Tetragonal ZrCu5Sb from first principles

This crystal was built from ZrPt5Sb (P4/mmm; itself a constructed crystal) by replacing Pt by Cu.

The geometry is from r2SCAN (500 eV cutoff) under symmetry constraints. Values from the hybrid HSE06, PBEsol and the machine-learned potential PET-MAD-S 1.6 follow a separate relaxation.

Computing times, on virtual CPUs of a shared AMD EPYC server
Method | k-points | One run
r2SCAN | 9×9×5 | 35 s on 1 CPU
PBEsol | 9×9×5 | 31 s on 1 CPU
r2SCAN+SOC | 9×9×5 | 79 s on 4 CPUs
HSE06 | 7×7×4 | 45 s on 4 CPUs
PET-MAD-S 1.6 | n/a | under 1 s on 1 CPU
One run is the wall time to compute the 7-atom cell from scratch, at fixed geometry with those k-points, plus any analysis of its bands, orbitals and charges, which differs between methods.

A machine-learned potential finds that this structure, once disturbed, distorts and gains at least 149 meV per atom. HSE06 tends to make a metal's bands too wide and its moments too large, so a GGA is often nearer to measurement. The density of states is a broadened average over interpolated bands, and can be 20% or more from the value at the Fermi level itself.

The crystal is tetragonal (P4/mmm). Its primitive cell in extended XYZ format, in Å:
7
Lattice="3.862 0 0 0 3.862 0 0 0 7.5638" pbc="T T T"
Zr 0 0 0
Sb 1.931 1.931 3.782
Cu 1.931 1.931 0
Cu 0 1.931 1.917
Cu 0 1.931 5.646
Cu 1.931 0 1.917
Cu 1.931 0 5.646

At 0 K, PBEsol finds it unstable against strain. In r2SCAN it is unstable against its elements.

Property | r2SCAN | HSE06 | PBEsol | PET-MAD-S 1.6
Formation energy (eV/atom) | 0.157 | 0.173 | 0.143 | 0.141
Volume per atom (Å³) | 16.12 | 16.58 | 15.79 | 16.10
Density of states at E_F (states/eV per atom) | 0.58 | 0.44 | 0.60 | n/a
Highest phonon at Γ (cm⁻¹) | n/a | 211 | 227 | 233

It has no band gap in r2SCAN. It has none in HSE06 either.